Relaxed crystal structures

C3N3Cl3 (C2/c), relaxed in r2SCAN+rVV10:
{"group": "C2/c", "cell": {"a": 12.796, "b": 7.375, "c": 7.32, "beta": 120.1}, "sites": [["C", "4e", 0, 0.1561, 0.25], ["C", "8f", 0.0899, 0.4163, 0.2614], ["N", "4e", 0, 0.5152, 0.25], ["N", "8f", 0.0958, 0.2369, 0.2613], ["Cl", "4e", 0, 0.9245, 0.25], ["Cl", "8f", 0.2094, 0.467, 0.7768]]}

Zr2CO2 (P-3m1), relaxed in r2SCAN+rVV10:
{"group": "P-3m1", "cell": {"a": 3.419, "c": 5.895}, "sites": [["C", "1a", 0, 0, 0], ["Zr", "2d", "1/3", "2/3", 0.2347], ["O", "2d", "1/3", "2/3", 0.6298]]}
